Relaxed surfaces of GeWNi6 (P4/mmm)

Miller indices refer to the conventional cell with roughly a = 3.6 Å, c = 7.2 Å. A slab's termination, or an adsorbate's site, needn't be the most stable one. Unless it was free, the lattice is the bulk crystal's, which may come from another functional.

A (001) slab (2 Ge, 12 Ni and 2 W atoms), relaxed in r2SCAN with the first 8 atoms held:
16
Lattice="3.5476 0 0 0 3.5476 0 0 0 27.3889" pbc="T T F"
Ni 1.774 0 6.195
Ni 0 1.774 6.195
Ni 0 0 7.861
W 1.774 1.774 7.93
Ni 1.774 0 9.699
Ni 0 1.774 9.699
Ge 0 0 11.529
Ni 1.774 1.774 11.529
Ni 1.774 0 13.366
Ni 0 1.774 13.366
W 1.774 1.774 15.146
Ni 0 0 15.155
Ni 1.774 0 16.959
Ni 0 1.774 16.959
Ge 0 0 18.663
Ni 1.774 1.774 18.825

A (001) slab with H added as an adsorbate (8 Ge, 1 H, 48 Ni and 8 W atoms), relaxed in r2SCAN with the first 32 atoms held:
65
Lattice="7.0952 0 0 0 7.0952 0 0 0 27.3889" pbc="T T F"
Ni 1.774 1.774 6.065
Ni 5.321 1.774 6.065
Ni 1.774 5.321 6.065
Ni 5.321 5.321 6.065
Ge 0 0 6.226
Ge 3.548 0 6.226
Ge 0 3.548 6.226
Ge 3.548 3.548 6.226
Ni 1.774 0 7.931
Ni 5.321 0 7.931
Ni 0 1.774 7.931
Ni 3.548 1.774 7.931
Ni 1.774 3.548 7.931
Ni 5.321 3.548 7.931
Ni 0 5.321 7.931
Ni 3.548 5.321 7.931
Ni 0 0 9.74
Ni 3.548 0 9.74
W 1.774 1.774 9.74
W 5.321 1.774 9.74
Ni 0 3.548 9.74
Ni 3.548 3.548 9.74
W 1.774 5.321 9.74
W 5.321 5.321 9.74
Ni 1.774 0 11.529
Ni 5.321 0 11.529
Ni 0 1.774 11.529
Ni 3.548 1.774 11.529
Ni 1.774 3.548 11.529
Ni 5.321 3.548 11.529
Ni 0 5.321 11.529
Ni 3.548 5.321 11.529
Ni 1.774 1.774 13.365
Ni 5.321 1.774 13.361
Ge 3.549 3.549 13.366
Ge 7.094 3.549 13.366
Ni 1.774 5.321 13.361
Ni 5.321 5.321 13.369
Ge 3.549 7.094 13.366
Ge 7.094 7.094 13.366
Ni 5.321 0.007 15.191
Ni 3.552 1.774 15.182
Ni 7.09 1.774 15.182
Ni 5.321 3.541 15.191
Ni 1.774 3.552 15.182
Ni 0.007 5.321 15.191
Ni 3.541 5.321 15.191
Ni 1.774 7.09 15.182
W 1.774 1.774 16.919
W 5.322 5.322 16.947
W 5.321 1.774 16.995
Ni 3.55 3.55 17.005
Ni 7.092 3.55 17.005
W 1.774 5.321 16.995
Ni 3.55 7.092 17.005
Ni 7.093 7.093 17.005
Ni 1.774 0.04 18.699
Ni 0.04 1.774 18.699
Ni 3.508 1.774 18.699
Ni 1.774 3.508 18.699
Ni 5.321 3.562 18.688
Ni 3.562 5.321 18.688
Ni 7.081 5.321 18.689
Ni 5.321 7.081 18.689
H 1.773 1.773 19.404

A (001) slab with H added as an adsorbate (8 Ge, 1 H, 48 Ni and 8 W atoms), relaxed in r2SCAN with the first 32 atoms held:
65
Lattice="7.0952 0 0 0 7.0952 0 0 0 27.3889" pbc="T T F"
Ni 1.774 1.774 6.065
Ni 5.321 1.774 6.065
Ni 1.774 5.321 6.065
Ni 5.321 5.321 6.065
Ge 0 0 6.226
Ge 3.548 0 6.226
Ge 0 3.548 6.226
Ge 3.548 3.548 6.226
Ni 1.774 0 7.931
Ni 5.321 0 7.931
Ni 0 1.774 7.931
Ni 3.548 1.774 7.931
Ni 1.774 3.548 7.931
Ni 5.321 3.548 7.931
Ni 0 5.321 7.931
Ni 3.548 5.321 7.931
Ni 0 0 9.74
Ni 3.548 0 9.74
W 1.774 1.774 9.74
W 5.321 1.774 9.74
Ni 0 3.548 9.74
Ni 3.548 3.548 9.74
W 1.774 5.321 9.74
W 5.321 5.321 9.74
Ni 1.774 0 11.529
Ni 5.321 0 11.529
Ni 0 1.774 11.529
Ni 3.548 1.774 11.529
Ni 1.774 3.548 11.529
Ni 5.321 3.548 11.529
Ni 0 5.321 11.529
Ni 3.548 5.321 11.529
Ge 0 0.003 13.37
Ni 1.782 1.774 13.362
Ni 5.314 1.774 13.362
Ge 0 3.545 13.37
Ge 3.548 3.553 13.369
Ni 1.774 5.321 13.365
Ni 5.321 5.321 13.365
Ge 3.548 7.09 13.369
Ni 0 1.774 15.166
Ni 3.548 1.774 15.195
Ni 1.786 3.549 15.192
Ni 5.309 3.549 15.192
Ni 0 5.321 15.187
Ni 3.548 5.321 15.211
Ni 1.786 7.094 15.192
Ni 5.309 7.094 15.192
Ni 0 0.016 16.965
W 1.785 1.774 16.971
W 5.31 1.774 16.971
Ni 0 3.531 16.965
W 1.766 5.321 16.981
W 5.329 5.321 16.981
Ni 3.548 3.555 17.059
Ni 3.548 7.088 17.059
Ni 1.742 0.012 18.706
Ni 5.354 0.012 18.706
Ni 0 1.774 18.701
Ni 3.548 1.774 18.716
Ni 1.742 3.536 18.706
Ni 5.354 3.536 18.706
Ni 0 5.321 18.673
Ni 3.548 5.321 18.715
H 0 1.774 20.191

A (001) slab with Cl added as an adsorbate (1 Cl, 8 Ge, 48 Ni and 8 W atoms), relaxed in r2SCAN with the first 32 atoms held:
65
Lattice="7.0952 0 0 0 7.0952 0 0 0 27.3889" pbc="T T F"
Ni 1.774 1.774 6.065
Ni 5.321 1.774 6.065
Ni 1.774 5.321 6.065
Ni 5.321 5.321 6.065
Ge 0 0 6.226
Ge 3.548 0 6.226
Ge 0 3.548 6.226
Ge 3.548 3.548 6.226
Ni 1.774 0 7.931
Ni 5.321 0 7.931
Ni 0 1.774 7.931
Ni 3.548 1.774 7.931
Ni 1.774 3.548 7.931
Ni 5.321 3.548 7.931
Ni 0 5.321 7.931
Ni 3.548 5.321 7.931
Ni 0 0 9.74
Ni 3.548 0 9.74
W 1.774 1.774 9.74
W 5.321 1.774 9.74
Ni 0 3.548 9.74
Ni 3.548 3.548 9.74
W 1.774 5.321 9.74
W 5.321 5.321 9.74
Ni 1.774 0 11.529
Ni 5.321 0 11.529
Ni 0 1.774 11.529
Ni 3.548 1.774 11.529
Ni 1.774 3.548 11.529
Ni 5.321 3.548 11.529
Ni 0 5.321 11.529
Ni 3.548 5.321 11.529
Ge 0 0 13.377
Ge 3.548 0 13.361
Ni 1.774 1.774 13.368
Ni 5.322 1.774 13.369
Ge 0 3.548 13.361
Ge 3.548 3.548 13.368
Ni 1.774 5.322 13.369
Ni 5.322 5.322 13.368
Ni 1.784 0.001 15.2
Ni 5.311 0 15.2
Ni 0.001 1.784 15.2
Ni 3.547 1.771 15.202
Ni 1.771 3.547 15.202
Ni 5.324 3.548 15.202
Ni 0 5.311 15.2
Ni 3.548 5.324 15.202
Ni 0 0 16.958
W 1.779 1.779 16.968
W 5.317 1.779 16.967
Ni 3.548 3.548 17.011
W 1.779 5.317 16.967
W 5.318 5.318 16.967
Ni 3.548 0 17.085
Ni 0 3.548 17.085
Ni 1.786 0 18.742
Ni 5.309 0.001 18.743
Ni 0 1.786 18.742
Ni 3.549 1.799 18.705
Ni 1.799 3.549 18.705
Ni 5.297 3.548 18.704
Ni 0.001 5.309 18.743
Ni 3.548 5.297 18.704
Cl 0 0 20.247

A (001) slab with Cl added as an adsorbate (1 Cl, 8 Ge, 48 Ni and 8 W atoms), relaxed in r2SCAN with the first 32 atoms held:
65
Lattice="7.0952 0 0 0 7.0952 0 0 0 27.3889" pbc="T T F"
Ni 1.774 1.774 6.065
Ni 5.321 1.774 6.065
Ni 1.774 5.321 6.065
Ni 5.321 5.321 6.065
Ge 0 0 6.226
Ge 3.548 0 6.226
Ge 0 3.548 6.226
Ge 3.548 3.548 6.226
Ni 1.774 0 7.931
Ni 5.321 0 7.931
Ni 0 1.774 7.931
Ni 3.548 1.774 7.931
Ni 1.774 3.548 7.931
Ni 5.321 3.548 7.931
Ni 0 5.321 7.931
Ni 3.548 5.321 7.931
Ni 0 0 9.74
Ni 3.548 0 9.74
W 1.774 1.774 9.74
W 5.321 1.774 9.74
Ni 0 3.548 9.74
Ni 3.548 3.548 9.74
W 1.774 5.321 9.74
W 5.321 5.321 9.74
Ni 1.774 0 11.529
Ni 5.321 0 11.529
Ni 0 1.774 11.529
Ni 3.548 1.774 11.529
Ni 1.774 3.548 11.529
Ni 5.321 3.548 11.529
Ni 0 5.321 11.529
Ni 3.548 5.321 11.529
Ni 1.774 1.774 13.362
Ni 5.321 1.774 13.357
Ge 3.55 3.55 13.369
Ge 7.093 3.55 13.369
Ni 1.774 5.321 13.357
Ni 5.321 5.321 13.376
Ge 3.55 7.093 13.369
Ge 7.093 7.093 13.369
Ni 5.321 0.01 15.201
Ni 3.559 1.774 15.181
Ni 7.084 1.774 15.181
Ni 5.321 3.538 15.201
Ni 1.774 3.559 15.181
Ni 0.01 5.321 15.201
Ni 3.538 5.321 15.201
Ni 1.774 7.084 15.181
W 1.774 1.774 16.888
W 5.321 5.321 16.943
Ni 0.005 0.005 17.026
Ni 3.543 0.005 17.026
W 5.321 1.774 17.025
Ni 0.005 3.543 17.026
Ni 3.543 3.543 17.026
W 1.774 5.321 17.025
Ni 1.774 0.017 18.714
Ni 0.017 1.774 18.714
Ni 3.53 1.774 18.714
Ni 1.774 3.53 18.714
Ni 5.321 3.582 18.704
Ni 3.582 5.321 18.704
Ni 7.06 5.321 18.704
Ni 5.321 7.06 18.704
Cl 1.774 1.774 20.435

A (001) slab with Cl added as an adsorbate (1 Cl, 8 Ge, 48 Ni and 8 W atoms), relaxed in r2SCAN with the first 32 atoms held:
65
Lattice="7.0952 0 0 0 7.0952 0 0 0 27.3889" pbc="T T F"
Ni 1.774 1.774 6.065
Ni 5.321 1.774 6.065
Ni 1.774 5.321 6.065
Ni 5.321 5.321 6.065
Ge 0 0 6.226
Ge 3.548 0 6.226
Ge 0 3.548 6.226
Ge 3.548 3.548 6.226
Ni 1.774 0 7.931
Ni 5.321 0 7.931
Ni 0 1.774 7.931
Ni 3.548 1.774 7.931
Ni 1.774 3.548 7.931
Ni 5.321 3.548 7.931
Ni 0 5.321 7.931
Ni 3.548 5.321 7.931
Ni 0 0 9.74
Ni 3.548 0 9.74
W 1.774 1.774 9.74
W 5.321 1.774 9.74
Ni 0 3.548 9.74
Ni 3.548 3.548 9.74
W 1.774 5.321 9.74
W 5.321 5.321 9.74
Ni 1.774 0 11.529
Ni 5.321 0 11.529
Ni 0 1.774 11.529
Ni 3.548 1.774 11.529
Ni 1.774 3.548 11.529
Ni 5.321 3.548 11.529
Ni 0 5.321 11.529
Ni 3.548 5.321 11.529
Ge 0 0.001 13.373
Ni 1.779 1.774 13.361
Ni 5.317 1.774 13.361
Ge 0 3.546 13.373
Ge 3.548 3.551 13.372
Ni 1.772 5.321 13.368
Ni 5.323 5.321 13.368
Ge 3.548 7.092 13.372
Ni 1.781 0.001 15.198
Ni 5.315 0.001 15.198
Ni 0 1.774 15.179
Ni 3.548 1.774 15.196
Ni 1.781 3.547 15.198
Ni 5.315 3.547 15.198
Ni 0 5.321 15.2
Ni 3.548 5.321 15.208
Ni 0 0.014 17.002
W 1.775 1.774 16.972
W 5.32 1.774 16.972
Ni 0 3.533 17.002
W 1.773 5.321 16.981
W 5.323 5.321 16.981
Ni 3.548 0.002 17.057
Ni 3.548 3.546 17.057
Ni 0 1.774 18.724
Ni 3.548 1.774 18.71
Ni 1.759 3.552 18.713
Ni 5.336 3.552 18.713
Ni 0 5.321 18.682
Ni 3.548 5.321 18.718
Ni 1.759 7.091 18.713
Ni 5.336 7.091 18.713
Cl 0 1.774 20.855
